Relaxed structures from a DFT study of interstitial Si at the Si core of the Frank partial of vacancy type in SiC (P63mc)

They can include metastable forms and reference structures, such as a clean host or a free molecule. Learned potentials proposed many of the starting structures, and made any amorphous part.

The defect in the dipole's cell (C360Si361, charge +2), relaxed in r2SCAN:
721
Lattice="15.9459 -19.0004 0.0069 16.0182 19.0004 0.1043 0 0 12.3107" pbc="T T T"
Si 21.266 -10.887 0.048
C 15.931 -9.08 0.034
Si 14.172 -8.373 0.027
Si 19.468 -8.44 0.049
C 14.186 -6.495 0.048
C 21.25 -8.997 0.055
Si 24.8 -8.046 0.074
C 19.473 -6.549 0.064
C 24.802 -6.173 0.075
Si 15.968 -5.937 0.062
Si 21.225 -5.874 0.071
C 16.012 -4.065 0.09
C 21.239 -4.002 0.082
C 10.702 -3.712 0.063
Si 17.768 -3.444 0.092
Si 12.537 -3.339 0.092
Si 22.975 -3.324 0.081
C 17.838 -1.569 0.12
C 23.146 -1.403 0.083
Si 16.102 -0.937 0.133
Si 21.326 -0.912 0.095
C 16.11 0.929 0.149
C 21.242 0.918 0.08
Si 19.505 1.554 0.103
C 8.989 2.869 0.117
C 24.694 3.078 0.123
C 14.285 3.412 0.144
C 19.477 3.423 0.112
Si 10.73 3.75 0.146
Si 21.227 4 0.111
Si 16.02 4.06 0.127
C 10.689 5.611 0.111
Si 7.123 5.749 0.068
C 16.007 5.932 0.109
C 21.271 5.854 0.099
Si 23.068 6.34 0.103
Si 12.456 6.378 0.111
Si 17.766 6.573 0.102
C 7.13 7.659 0.067
C 12.469 8.259 0.095
C 17.768 8.464 0.089
Si 10.663 8.684 0.088
Si 15.992 9.079 0.09
C 10.666 10.571 0.073
C 12.678 -1.513 0.165
Si 10.97 -0.868 0.22
Si 14.373 1.552 0.181
C 11.037 0.92 0.279
Si 9.218 1.026 0.392
Si 24.229 1.336 0.505
Si 6.367 0.228 1.228
C 7.998 -3.322 1.412
Si 4.47 -2.308 1.431
C 4.51 -0.359 1.359
C 16.798 -16.756 1.491
C 18.626 -14.201 1.53
C 13.241 -14.046 1.523
Si 15.041 -13.492 1.529
C 9.732 -11.107 1.533
Si 13.287 -10.83 1.546
C 7.945 -8.389 1.514
Si 11.51 -8.153 1.547
C 6.165 -5.678 1.486
Si 7.97 -5.228 1.471
C 2.641 -2.905 1.463
Si 0.817 0.323 1.452
C 6.358 2.287 1.485
Si 2.681 2.878 1.483
Si 20.414 -13.518 1.553
C 15.043 -11.576 1.551
C 20.404 -11.588 1.578
Si 18.609 -11 1.566
C 18.595 -9.099 1.582
C 13.261 -8.939 1.56
C 23.924 -8.746 1.608
Si 16.824 -8.462 1.578
Si 22.116 -8.31 1.597
C 16.835 -6.572 1.597
C 22.114 -6.439 1.606
C 11.512 -6.272 1.56
Si 18.598 -5.943 1.605
Si 13.329 -5.838 1.589
Si 23.861 -5.719 1.61
C 18.633 -4.066 1.623
C 13.384 -3.988 1.627
C 23.839 -3.891 1.613
Si 15.162 -3.423 1.632
Si 20.378 -3.408 1.622
Si 9.814 -3.013 1.606
Si 25.497 -2.985 1.615
C 29.118 -2.933 1.602
C 20.477 -1.543 1.634
Si 24.229 -1.118 1.626
Si 18.709 -0.939 1.645
C 30.913 -0.311 1.58
Si 27.243 0.524 1.592
Si 22.138 1.528 1.619
C 27.384 2.51 1.618
Si 29.208 3.024 1.612
Si 8.041 3.311 1.631
C 22.075 3.375 1.65
C 8.033 5.224 1.619
C 23.933 5.649 1.641
C 18.637 5.931 1.642
Si 25.759 5.997 1.629
Si 9.779 6.102 1.643
Si 15.122 6.539 1.646
Si 20.408 6.514 1.638
C 9.8 7.989 1.63
Si 7.984 8.374 1.609
C 15.123 8.426 1.631
C 20.416 8.391 1.626
Si 23.996 8.726 1.628
Si 13.33 8.943 1.631
Si 18.654 9.078 1.626
C 13.321 10.846 1.617
C 18.643 10.975 1.613
Si 11.514 11.3 1.614
Si 22.203 11.414 1.612
Si 16.862 11.632 1.613
C 11.499 13.221 1.609
C 16.847 13.553 1.6
Si 13.226 14.087 1.604
Si 18.647 14.171 1.59
Si 14.99 16.751 1.584
C 15.252 -1.558 1.667
Si 13.529 -0.916 1.701
C 25.358 0.415 1.663
C 13.555 0.927 1.729
C 18.697 0.927 1.66
Si 16.948 1.564 1.679
C 11.674 3.325 1.695
C 16.886 3.439 1.666
Si 23.864 3.814 1.665
Si 13.402 3.994 1.68
Si 18.627 4.058 1.654
C 13.37 5.845 1.653
C 9.944 -1.179 1.789
Si 11.818 1.51 1.791
C 8.762 -0.07 2.042
C 7.287 -0.564 2.615
Si 7.185 -2.514 2.907
Si 3.589 0.305 2.929
C 14.06 -16.696 3.041
Si 15.895 -16.098 3.037
C 8.829 -5.955 3.028
Si 5.317 -4.95 3.018
C 5.352 -3.007 2.979
C 1.745 -0.327 2.973
C 3.601 2.237 3.011
Si 5.416 2.909 3.033
C 15.923 -14.176 3.063
Si 17.723 -13.557 3.072
Si 12.391 -13.302 3.065
C 17.72 -11.639 3.099
C 12.385 -11.393 3.083
Si 15.944 -10.974 3.094
Si 21.266 -10.886 3.125
Si 10.639 -10.574 3.075
C 15.932 -9.079 3.11
C 21.25 -8.996 3.131
C 10.598 -8.686 3.081
Si 14.173 -8.373 3.105
Si 19.468 -8.44 3.125
Si 24.8 -8.044 3.147
Si 8.846 -7.852 3.053
C 14.186 -6.495 3.125
C 19.473 -6.55 3.141
C 24.802 -6.17 3.146
Si 15.969 -5.936 3.138
Si 21.225 -5.875 3.144
Si 10.655 -5.576 3.098
C 10.702 -3.712 3.141
Si 22.978 -3.331 3.149
Si 28.177 -2.331 3.141
C 28.098 -0.275 3.133
Si 30.001 0.354 3.126
C 5.391 4.874 3.085
Si 7.123 5.749 3.146
C 7.13 7.659 3.146
Si 19.541 11.585 3.149
C 14.152 13.496 3.143
C 19.533 13.504 3.132
Si 15.94 14.184 3.136
C 15.918 16.113 3.12
Si 17.747 16.748 3.103
Si 26.521 -5.265 3.152
C 16.014 -4.065 3.164
C 21.241 -4.005 3.156
Si 17.77 -3.444 3.161
Si 12.537 -3.339 3.17
C 26.492 -3.325 3.157
C 17.841 -1.57 3.173
C 12.677 -1.513 3.243
C 23.144 -1.428 3.152
Si 16.103 -0.937 3.198
Si 21.343 -0.917 3.165
C 16.111 0.928 3.217
C 21.307 0.917 3.196
Si 24.598 1.233 3.174
Si 19.538 1.554 3.197
C 8.989 2.869 3.195
C 24.708 3.079 3.192
Si 26.563 3.323 3.162
C 14.286 3.412 3.221
C 19.483 3.422 3.193
Si 10.73 3.75 3.223
Si 21.231 4.001 3.187
Si 16.021 4.06 3.204
C 26.607 5.238 3.166
C 10.689 5.611 3.189
C 16.007 5.932 3.187
C 21.272 5.855 3.178
Si 23.07 6.34 3.174
Si 12.456 6.379 3.189
Si 17.766 6.573 3.18
C 23.076 8.207 3.166
C 12.469 8.259 3.173
C 17.768 8.464 3.167
Si 10.662 8.685 3.167
Si 21.32 8.958 3.164
Si 15.991 9.08 3.167
C 10.666 10.572 3.154
C 21.304 10.844 3.153
C 15.976 10.983 3.154
Si 14.178 11.553 3.153
Si 10.97 -0.868 3.298
Si 14.374 1.552 3.253
C 11.036 0.92 3.355
Si 9.218 1.026 3.469
Si 6.367 0.228 4.305
C 4.508 -0.358 4.434
Si 7.97 -5.227 4.549
C 7.998 -3.322 4.49
C 2.641 -2.904 4.537
Si 4.469 -2.307 4.507
Si 0.835 0.324 4.522
C 16.806 -16.753 4.567
C 18.629 -14.199 4.607
C 13.241 -14.045 4.602
Si 15.043 -13.49 4.606
Si 20.416 -13.517 4.631
C 15.044 -11.575 4.629
C 9.733 -11.107 4.612
Si 18.61 -10.999 4.643
Si 13.287 -10.829 4.625
C 13.262 -8.939 4.638
C 7.945 -8.392 4.593
Si 11.51 -8.154 4.625
C 11.512 -6.272 4.638
C 6.165 -5.678 4.564
C 30.954 -0.308 4.643
C 6.358 2.287 4.562
Si 2.686 2.88 4.559
C 20.405 -11.585 4.656
C 18.595 -9.099 4.659
C 23.925 -8.737 4.688
Si 16.823 -8.463 4.655
Si 22.114 -8.31 4.674
C 16.832 -6.574 4.674
C 22.112 -6.44 4.684
Si 18.594 -5.948 4.681
Si 13.329 -5.838 4.666
Si 23.861 -5.729 4.679
C 18.623 -4.073 4.697
C 13.386 -3.988 4.704
C 23.841 -3.911 4.683
Si 15.164 -3.423 4.707
Si 20.362 -3.422 4.686
Si 9.814 -3.013 4.683
Si 25.481 -2.974 4.686
C 29.128 -2.933 4.677
C 15.258 -1.557 4.74
C 20.428 -1.559 4.673
Si 24.201 -1.121 4.683
Si 18.678 -0.941 4.705
C 25.321 0.407 4.747
Si 27.254 0.528 4.684
C 18.676 0.924 4.726
Si 16.935 1.564 4.748
C 27.385 2.508 4.694
Si 29.213 3.025 4.688
Si 8.041 3.311 4.709
C 16.885 3.44 4.743
C 22.082 3.371 4.722
Si 23.871 3.822 4.709
Si 18.627 4.058 4.73
C 8.033 5.224 4.696
C 23.933 5.653 4.705
C 13.369 5.846 4.731
C 18.637 5.931 4.72
Si 25.759 6 4.708
Si 9.778 6.102 4.721
Si 15.121 6.54 4.723
Si 20.41 6.508 4.717
C 9.798 7.99 4.707
Si 7.984 8.378 4.688
C 15.121 8.428 4.709
C 20.418 8.388 4.706
Si 23.995 8.722 4.706
Si 13.328 8.946 4.708
Si 18.655 9.077 4.704
C 13.317 10.852 4.695
C 18.644 10.974 4.691
Si 11.51 11.307 4.694
Si 22.203 11.413 4.69
Si 16.862 11.632 4.69
C 11.493 13.241 4.694
C 16.848 13.554 4.676
Si 13.231 14.09 4.681
Si 18.648 14.171 4.667
Si 15.005 16.753 4.658
Si 13.532 -0.916 4.776
C 13.556 0.927 4.803
Si 22.148 1.525 4.776
C 11.674 3.325 4.772
Si 13.402 3.994 4.757
C 9.944 -1.179 4.867
Si 11.818 1.51 4.867
C 8.761 -0.07 5.12
C 7.286 -0.563 5.693
Si 7.184 -2.513 5.984
Si 3.593 0.306 6.007
Si 24.276 1.341 5.971
C 14.075 -16.69 6.117
Si 15.909 -16.091 6.114
C 15.927 -14.171 6.141
Si 17.727 -13.554 6.15
Si 12.388 -13.304 6.143
Si 8.846 -7.854 6.131
C 8.829 -5.956 6.106
Si 5.317 -4.95 6.096
C 5.352 -3.006 6.056
C 23.006 -1.509 6.129
C 1.754 -0.324 6.051
C 3.604 2.239 6.089
Si 5.418 2.91 6.11
C 17.721 -11.638 6.176
C 12.383 -11.395 6.161
Si 15.945 -10.973 6.171
Si 21.267 -10.883 6.204
Si 10.638 -10.576 6.154
C 15.931 -9.079 6.188
C 21.251 -8.99 6.211
C 10.598 -8.687 6.159
Si 14.172 -8.373 6.183
Si 19.466 -8.443 6.204
Si 24.796 -8.033 6.231
C 19.467 -6.555 6.22
C 14.185 -6.495 6.203
C 24.795 -6.147 6.235
Si 15.967 -5.937 6.215
Si 21.215 -5.885 6.22
Si 10.656 -5.576 6.176
Si 26.516 -5.253 6.239
C 16.012 -4.066 6.242
C 21.218 -4.022 6.231
C 10.703 -3.711 6.218
Si 17.768 -3.446 6.239
Si 22.942 -3.373 6.189
Si 12.538 -3.339 6.247
C 26.48 -3.255 6.246
Si 28.215 -2.32 6.216
Si 21.225 -0.94 6.206
C 28.212 -0.269 6.167
Si 30.073 0.36 6.181
C 24.696 3.097 6.24
Si 26.55 3.307 6.226
C 5.392 4.875 6.162
C 26.605 5.226 6.245
Si 7.123 5.75 6.223
C 7.13 7.661 6.223
C 23.076 8.196 6.245
C 17.767 8.464 6.244
Si 10.659 8.688 6.244
Si 21.321 8.955 6.242
Si 15.991 9.08 6.245
C 10.661 10.579 6.231
C 21.305 10.843 6.23
C 15.976 10.983 6.232
Si 14.18 11.554 6.23
Si 19.541 11.585 6.227
C 14.156 13.497 6.22
C 19.533 13.504 6.209
Si 15.944 14.185 6.213
C 15.926 16.115 6.197
Si 17.753 16.75 6.18
C 17.842 -1.571 6.253
C 12.681 -1.513 6.32
Si 16.102 -0.937 6.277
C 16.104 0.929 6.292
C 21.204 0.893 6.266
Si 14.37 1.552 6.329
Si 19.476 1.552 6.273
C 8.989 2.869 6.272
C 14.284 3.413 6.298
C 19.48 3.419 6.272
Si 10.73 3.751 6.3
Si 21.237 3.984 6.261
Si 16.019 4.06 6.281
C 10.689 5.612 6.267
C 21.274 5.84 6.26
C 16.006 5.933 6.264
Si 23.072 6.326 6.251
Si 12.455 6.38 6.266
Si 17.764 6.574 6.257
C 12.466 8.262 6.251
Si 10.972 -0.868 6.375
C 11.037 0.92 6.432
Si 9.219 1.026 6.546
Si 6.367 0.229 7.383
C 4.509 -0.357 7.513
C 16.811 -16.75 7.646
C 6.166 -5.678 7.642
Si 7.97 -5.227 7.626
C 7.998 -3.322 7.567
C 2.642 -2.903 7.617
Si 4.47 -2.306 7.586
Si 0.847 0.327 7.604
C 6.359 2.288 7.64
Si 2.689 2.882 7.638
C 18.63 -14.197 7.685
C 13.245 -14.04 7.679
Si 15.048 -13.486 7.684
Si 20.417 -13.516 7.709
C 15.045 -11.574 7.706
C 20.405 -11.585 7.733
C 9.729 -11.116 7.689
Si 18.609 -10.999 7.722
Si 13.286 -10.83 7.703
C 18.593 -9.101 7.737
C 13.262 -8.94 7.716
Si 16.822 -8.464 7.733
C 7.945 -8.395 7.67
Si 11.51 -8.153 7.702
C 11.512 -6.272 7.715
Si 13.329 -5.837 7.744
C 30.972 -0.303 7.729
Si 27.563 0.557 7.722
Si 18.649 14.172 7.745
Si 15.019 16.757 7.738
C 23.924 -8.736 7.764
Si 22.119 -8.299 7.753
C 16.83 -6.575 7.753
C 22.12 -6.415 7.763
Si 18.59 -5.95 7.76
Si 23.87 -5.683 7.77
C 18.618 -4.074 7.777
C 13.386 -3.988 7.782
C 23.843 -3.798 7.775
Si 15.164 -3.423 7.786
Si 20.358 -3.43 7.776
Si 9.814 -3.013 7.761
Si 25.512 -2.932 7.786
C 29.142 -2.931 7.754
C 15.259 -1.557 7.82
C 20.434 -1.563 7.785
Si 23.574 -1.103 7.766
Si 18.671 -0.944 7.798
C 23.9 0.722 7.776
C 18.646 0.922 7.811
Si 22.021 1.461 7.806
Si 16.916 1.564 7.83
C 27.393 2.512 7.767
Si 29.235 3.041 7.767
Si 8.042 3.312 7.787
C 11.673 3.325 7.85
C 22.095 3.3 7.802
C 16.881 3.44 7.82
Si 23.875 3.779 7.797
Si 13.401 3.994 7.834
Si 18.622 4.06 7.808
C 8.034 5.225 7.774
C 23.927 5.622 7.79
C 13.368 5.847 7.808
C 18.636 5.932 7.797
Si 25.753 5.987 7.786
Si 9.778 6.103 7.799
Si 15.12 6.541 7.801
Si 20.409 6.508 7.792
C 9.797 7.991 7.785
Si 7.983 8.378 7.765
C 15.121 8.428 7.787
C 20.417 8.387 7.782
Si 23.994 8.718 7.783
Si 13.328 8.946 7.786
Si 18.655 9.077 7.781
C 13.319 10.852 7.772
C 18.644 10.974 7.768
Si 11.512 11.307 7.768
Si 22.203 11.413 7.767
Si 16.863 11.632 7.768
C 11.498 13.239 7.763
C 16.849 13.555 7.754
Si 13.238 14.089 7.758
C 9.946 -1.179 7.944
Si 13.533 -0.916 7.855
C 13.555 0.927 7.882
Si 11.818 1.51 7.945
C 8.763 -0.07 8.197
Si 25.576 -0.235 8.371
C 7.287 -0.563 8.77
C 5.352 -3.006 9.134
Si 7.185 -2.513 9.062
C 1.753 -0.324 9.136
Si 3.593 0.307 9.088
C 14.08 -16.688 9.197
Si 15.91 -16.089 9.194
C 15.928 -14.17 9.219
Si 17.727 -13.554 9.229
Si 12.386 -13.307 9.222
C 12.383 -11.397 9.238
Si 10.637 -10.578 9.229
C 10.598 -8.688 9.235
Si 8.846 -7.854 9.207
C 8.829 -5.956 9.183
Si 5.317 -4.95 9.174
C 3.604 2.239 9.168
Si 5.418 2.91 9.189
C 5.392 4.875 9.24
C 17.721 -11.637 9.255
Si 15.944 -10.974 9.251
Si 21.266 -10.884 9.279
C 15.931 -9.08 9.267
C 21.251 -8.991 9.284
Si 14.172 -8.374 9.261
Si 19.464 -8.444 9.281
Si 24.797 -8.035 9.301
C 19.464 -6.558 9.297
C 14.185 -6.496 9.281
C 24.797 -6.148 9.302
Si 15.967 -5.938 9.295
Si 21.211 -5.888 9.307
Si 10.656 -5.576 9.254
Si 26.522 -5.259 9.307
C 16.011 -4.066 9.321
C 21.209 -4.028 9.318
C 10.703 -3.711 9.296
Si 17.767 -3.447 9.322
Si 12.539 -3.339 9.325
C 26.494 -3.266 9.312
Si 28.239 -2.327 9.301
C 17.841 -1.572 9.344
C 28.285 -0.258 9.298
Si 30.1 0.361 9.293
C 21.193 0.891 9.339
Si 19.466 1.553 9.347
Si 26.547 3.303 9.328
C 19.477 3.419 9.345
Si 21.235 3.983 9.341
C 26.604 5.222 9.319
C 10.689 5.611 9.344
Si 7.123 5.75 9.301
C 21.274 5.838 9.327
C 16.005 5.933 9.341
Si 23.072 6.324 9.329
Si 12.455 6.38 9.344
Si 17.764 6.574 9.334
C 7.129 7.661 9.3
C 23.076 8.195 9.322
C 12.467 8.262 9.328
C 17.767 8.464 9.321
Si 10.66 8.687 9.322
Si 21.321 8.955 9.318
Si 15.991 9.08 9.323
C 10.661 10.577 9.306
C 21.305 10.842 9.307
C 15.977 10.983 9.309
Si 14.18 11.554 9.309
Si 19.541 11.585 9.304
C 14.156 13.497 9.298
C 19.533 13.504 9.287
Si 15.944 14.186 9.292
C 15.926 16.116 9.28
Si 17.754 16.751 9.261
Si 22.928 -3.375 9.355
C 12.681 -1.513 9.398
C 22.968 -1.519 9.409
Si 16.101 -0.937 9.361
Si 21.21 -0.946 9.372
C 16.099 0.929 9.377
Si 14.367 1.552 9.411
C 8.989 2.869 9.35
C 24.688 3.121 9.371
C 14.283 3.413 9.376
Si 10.73 3.75 9.379
Si 16.017 4.061 9.359
Si 10.972 -0.868 9.453
C 11.038 0.92 9.511
Si 9.219 1.026 9.624
Si 24.208 1.4 9.649
C 25.46 0.151 10.205
Si 6.367 0.229 10.462
C 7.998 -3.322 10.645
C 4.508 -0.358 10.593
C 16.808 -16.752 10.726
C 7.945 -8.394 10.746
C 6.166 -5.678 10.719
Si 7.97 -5.228 10.704
C 2.641 -2.904 10.697
Si 4.47 -2.307 10.664
Si 0.841 0.325 10.695
C 6.358 2.287 10.718
Si 2.687 2.881 10.717
C 18.629 -14.199 10.763
C 13.237 -14.052 10.755
Si 15.04 -13.493 10.762
Si 20.416 -13.516 10.786
C 15.042 -11.578 10.784
C 20.405 -11.585 10.81
C 9.733 -11.11 10.766
Si 18.61 -10.999 10.8
Si 13.285 -10.831 10.78
C 18.594 -9.1 10.816
C 13.261 -8.94 10.794
C 23.925 -8.739 10.839
Si 16.823 -8.464 10.811
Si 22.113 -8.312 10.832
Si 11.51 -8.154 10.779
C 16.831 -6.575 10.831
C 22.109 -6.443 10.841
C 11.512 -6.272 10.793
Si 18.592 -5.949 10.839
Si 13.329 -5.838 10.822
Si 9.814 -3.013 10.839
C 29.137 -2.936 10.842
Si 24.189 -1.134 10.828
C 30.965 -0.307 10.831
Si 27.294 0.513 10.762
Si 22.117 1.517 10.837
C 27.368 2.488 10.849
Si 29.209 3.018 10.846
Si 7.984 8.377 10.841
C 13.319 10.85 10.849
C 18.644 10.974 10.846
Si 11.512 11.304 10.844
Si 22.203 11.413 10.844
Si 16.863 11.632 10.846
C 11.498 13.235 10.835
C 16.848 13.554 10.833
Si 13.235 14.087 10.838
Si 18.648 14.171 10.824
Si 15.012 16.753 10.824
Si 23.857 -5.734 10.855
C 18.618 -4.075 10.859
C 13.385 -3.988 10.86
C 23.83 -3.918 10.859
Si 15.164 -3.422 10.866
Si 20.356 -3.424 10.867
Si 25.472 -2.991 10.866
C 15.259 -1.557 10.902
C 20.414 -1.562 10.904
Si 13.533 -0.916 10.935
Si 18.669 -0.941 10.895
C 18.654 0.924 10.891
Si 16.922 1.565 10.911
Si 8.041 3.311 10.864
C 11.674 3.325 10.928
C 16.882 3.44 10.897
C 22.078 3.365 10.884
Si 23.861 3.83 10.91
Si 13.402 3.994 10.913
Si 18.624 4.06 10.886
C 8.034 5.224 10.851
C 23.929 5.656 10.882
C 13.369 5.846 10.886
C 18.636 5.932 10.873
Si 25.758 5.995 10.866
Si 9.778 6.102 10.876
Si 15.121 6.54 10.879
Si 20.41 6.508 10.868
C 9.799 7.989 10.862
C 15.122 8.427 10.864
C 20.418 8.387 10.857
Si 23.995 8.719 10.861
Si 13.329 8.945 10.864
Si 18.655 9.077 10.858
C 9.945 -1.179 11.022
C 13.556 0.927 10.964
Si 11.818 1.51 11.025
C 8.762 -0.07 11.275
C 7.287 -0.563 11.848
Si 7.185 -2.514 12.14
C 5.352 -3.007 12.212
C 1.75 -0.327 12.218
Si 3.591 0.305 12.168
C 3.602 2.238 12.246
C 14.057 -16.699 12.273
Si 15.896 -16.099 12.27
C 15.922 -14.177 12.296
Si 17.723 -13.557 12.305
Si 12.385 -13.309 12.299
C 17.719 -11.64 12.332
C 12.382 -11.397 12.316
Si 15.943 -10.975 12.328
Si 10.639 -10.575 12.307
C 10.598 -8.686 12.313
Si 8.846 -7.853 12.285
C 8.829 -5.955 12.26
Si 10.655 -5.576 12.331
Si 5.317 -4.95 12.251
C 28.074 -0.283 12.344
Si 5.417 2.909 12.267
C 5.391 4.874 12.318
Si 17.75 16.749 12.341
Si 26.522 -5.27 12.388
C 26.492 -3.333 12.385
Si 28.174 -2.338 12.372
Si 30.004 0.354 12.353
Si 26.546 3.296 12.402
C 26.602 5.222 12.397
C 23.076 8.206 12.403
Si 21.32 8.957 12.396
C 21.304 10.844 12.385
C 15.977 10.982 12.387
Si 14.179 11.552 12.387
Si 19.54 11.585 12.382
C 14.154 13.495 12.378
C 19.532 13.504 12.365
Si 15.941 14.184 12.371
C 15.922 16.113 12.361
